Relaxed structures: Zn0.5Cd0.5Se/Hg0.25Mg0.75S0.3125Se0.6875 on InP(001)

Each layer is strained to the substrate's lattice, and an alloy is one quasirandom cell.

A superlattice of the two layers (Cd12Hg7Mg17S6Se42Zn12), relaxed in r2SCAN:
96
Lattice="8.3226 0 0 0 8.3226 0 0 0 35.3521" pbc="T T T"
Zn 0.024 0.03 0.791
Cd 0.022 4.138 0.794
Cd 4.119 0.036 0.853
Cd 4.13 4.126 0.854
Se 6.365 0.112 2.228
Se 1.937 0.001 2.346
Se 6.254 4.061 2.377
Se 2.058 4.164 2.477
Zn 2.034 2.047 3.744
Zn 6.286 2.042 3.737
Zn 2.034 6.279 3.75
Cd 6.293 6.295 3.766
Se 4.159 1.961 5.007
Se 8.322 2.079 5.145
Se 4.041 6.352 5.139
Se 0.126 6.239 5.278
Zn 0.034 0.037 6.535
Zn 4.121 0.038 6.519
Cd 4.115 4.113 6.54
Zn 0.033 4.119 6.552
Se 6.238 0.004 7.793
Se 2.079 0.123 7.918
Se 6.354 4.162 7.936
Se 1.955 4.049 8.062
Zn 2.044 2.037 9.449
Cd 6.303 2.03 9.475
Cd 2.036 6.297 9.451
Cd 6.3 6.298 9.468
Se 4.049 2.064 10.837
Se 0.138 1.938 10.999
Se 4.163 6.248 10.985
Se 0.011 6.367 11.142
Cd 4.115 0.047 12.528
Cd 0.059 4.107 12.502
Cd 4.105 4.104 12.487
Zn 0.05 0.037 12.561
Se 6.343 0.133 13.941
Se 6.235 4.029 14.01
Se 1.987 0.008 14.088
Se 2.093 4.155 14.173
Zn 6.257 2.062 15.449
Cd 6.246 6.263 15.398
Zn 2.075 2.055 15.481
Zn 2.092 6.269 15.452
Se 4.176 2.049 16.806
Se 8.317 2.126 16.799
Se 0.104 6.182 16.873
Se 4.072 6.27 16.898
Mg 4.12 4.136 18.299
Mg 4.207 0.024 18.374
Hg 8.321 0.012 18.418
Mg 0.039 4.135 18.371
Se 6.225 4.151 19.748
S 6.178 0.003 19.812
Se 2.183 0.026 19.93
Se 2.096 4.13 19.864
Mg 2.07 6.227 21.318
Hg 6.229 2.037 21.379
Mg 2.08 2.093 21.39
Hg 6.222 6.275 21.364
Se 0.062 2.063 22.944
Se 0.076 6.264 22.897
Se 4.057 6.258 22.896
Se 4.084 2.063 22.958
Mg 4.131 4.182 24.348
Mg 0.021 4.177 24.364
Mg 0.09 8.311 24.437
Mg 4.079 8.298 24.418
Se 6.224 4.286 25.77
Se 6.233 8.22 25.783
Se 2.092 4.176 25.867
S 2.097 8.302 25.867
Mg 2.165 2.012 27.233
Hg 6.159 2.099 27.255
Mg 2.104 6.305 27.305
Mg 6.229 6.247 27.398
S 0.028 6.187 28.616
Se 0.078 2.133 28.684
S 4.144 6.257 28.702
S 4.065 2.068 28.77
Mg 4.101 4.18 30.044
Mg 0.04 4.252 30.092
Mg 4.209 8.309 30.069
Hg 0.005 8.257 30.163
Se 6.23 4.182 31.465
S 6.172 8.292 31.513
Se 2.072 4.196 31.619
Se 2.198 8.29 31.649
Hg 6.262 2.033 33.039
Mg 2.057 2.081 33.045
Mg 2.059 6.243 33.137
Hg 6.234 6.272 33.112
Se 0.068 1.969 34.637
Se 4.087 2.086 34.563
Se 4.09 6.238 34.656
Se 0.041 6.357 34.705
